Relaxed surfaces of LaOs (P63/mmc)

Miller indices refer to the conventional cell with roughly a = 4.8 Å, c = 4.8 Å. A slab's termination, or an adsorbate's site, needn't be the most stable one. Unless it was free, the lattice is the bulk crystal's, which may come from another functional.

A (10-10) slab (8 La and 8 Os atoms), relaxed in LDA:
16
Lattice="4.8508 0 0 0 4.8504 0 0 0 31.0422" pbc="T T F"
La 3.638 0 7.933
Os 2.433 2.425 9.181
Os 4.843 2.425 9.181
La 1.213 0 10.654
La 3.638 2.425 12.006
Os 2.426 0 13.428
Os 4.85 0 13.428
La 1.213 2.425 14.811
La 3.638 0 16.231
Os 0.001 2.425 17.614
Os 2.425 2.425 17.614
La 1.213 0 19.036
La 3.638 2.425 20.389
Os 0.008 0 21.861
Os 2.418 0 21.861
La 1.213 2.425 23.109

A (21-30) slab (14 La and 14 Os atoms), relaxed in LDA:
28
Lattice="4.8508 0 0 0 12.8331 0 0 0 26.2245" pbc="T T F"
La 3.638 11.947 8.068
Os 2.427 9.369 8.505
Os 4.85 9.369 8.505
La 1.213 6.821 8.769
La 3.638 3.503 9.39
Os 2.43 0.968 10.059
Os 4.846 0.968 10.059
La 1.213 11.093 10.637
La 3.638 8.322 11
Os 0 5.455 11.26
Os 2.425 5.455 11.26
La 1.213 2.745 12.135
La 3.638 0.073 12.759
Os 0 10.083 13.112
Os 2.425 10.083 13.112
La 1.213 7.261 13.466
La 3.638 4.588 14.089
Os 0 1.878 14.964
Os 2.426 1.878 14.964
La 1.213 11.844 15.225
La 3.638 9.073 15.587
Os 0.004 6.365 16.165
Os 2.421 6.365 16.165
La 1.213 3.83 16.835
La 3.638 0.512 17.455
Os 0.001 10.798 17.719
Os 2.424 10.798 17.719
La 1.213 8.219 18.156

A (11-20) slab (12 La and 12 Os atoms), relaxed in LDA:
24
Lattice="4.8508 0 0 0 8.4012 0 0 0 27.7661" pbc="T T F"
La 1.213 1.643 7.859
La 3.638 6.758 7.859
Os 0 4.201 8.053
Os 2.425 4.201 8.053
Os 0 0 10.054
Os 2.425 0 10.054
La 3.638 2.82 10.366
La 1.213 5.581 10.366
La 1.213 1.394 12.601
La 3.638 7.007 12.601
Os 0 4.201 12.814
Os 2.425 4.201 12.814
Os 0 0 14.952
Os 2.425 0 14.952
La 3.638 2.807 15.165
La 1.213 5.595 15.165
La 1.213 1.38 17.4
La 3.638 7.021 17.4
Os 0 4.201 17.712
Os 2.425 4.201 17.712
Os 0 0 19.713
Os 2.425 0 19.713
La 3.638 2.558 19.907
La 1.213 5.844 19.907

A (20-21) slab (28 La and 28 Os atoms), relaxed in LDA:
56
Lattice="9.7009 0 0 2.4252 10.5719 0 0 0 29.1317" pbc="T T F"
La 7.262 3.829 8.113
La 2.44 3.937 8.184
Os 9.699 0.016 8.392
Os 9.701 2.352 8.893
Os 4.887 2.279 8.972
La 2.478 0.458 9.536
La 7.229 0.475 9.573
Os 4.854 4.517 9.737
Os 9.671 4.584 9.656
La 7.296 7.899 9.838
La 2.419 8.317 9.793
Os 4.88 6.675 10.752
Os 9.635 6.702 10.803
La 7.274 4.89 11.608
La 2.406 5.105 11.594
Os 4.886 8.921 11.6
Os 9.684 8.947 11.642
La 4.826 2.212 11.831
La 9.722 2.159 11.758
Os 2.424 0.541 12.62
Os 7.279 0.571 12.63
La 2.435 9.459 13.412
La 7.278 9.467 13.384
Os 2.422 2.769 13.586
Os 7.279 2.761 13.667
La 4.883 6.729 13.795
La 9.665 6.741 13.829
Os 2.43 5.011 14.527
Os 7.271 5.005 14.604
La 4.818 3.287 15.337
La 9.737 3.275 15.303
Os 7.279 7.247 15.545
Os 2.422 7.255 15.465
La 2.423 0.549 15.748
La 7.266 0.557 15.72
Os 2.422 9.445 16.502
Os 7.277 9.475 16.512
La 4.875 7.805 17.301
La 9.68 7.857 17.374
Os 4.815 1.095 17.532
Os 9.718 1.069 17.489
La 7.295 4.911 17.537
La 2.427 5.126 17.524
Os 9.766 3.314 18.329
Os 4.821 3.341 18.38
La 7.282 1.7 19.339
La 2.405 2.117 19.294
Os 4.847 5.499 19.395
Os 9.731 5.432 19.475
La 2.472 9.541 19.559
La 7.223 9.558 19.595
Os 4.814 7.737 20.16
Os 9.7 7.665 20.238
Os 9.703 10 20.739
La 7.261 6.079 20.948
La 2.438 6.187 21.019
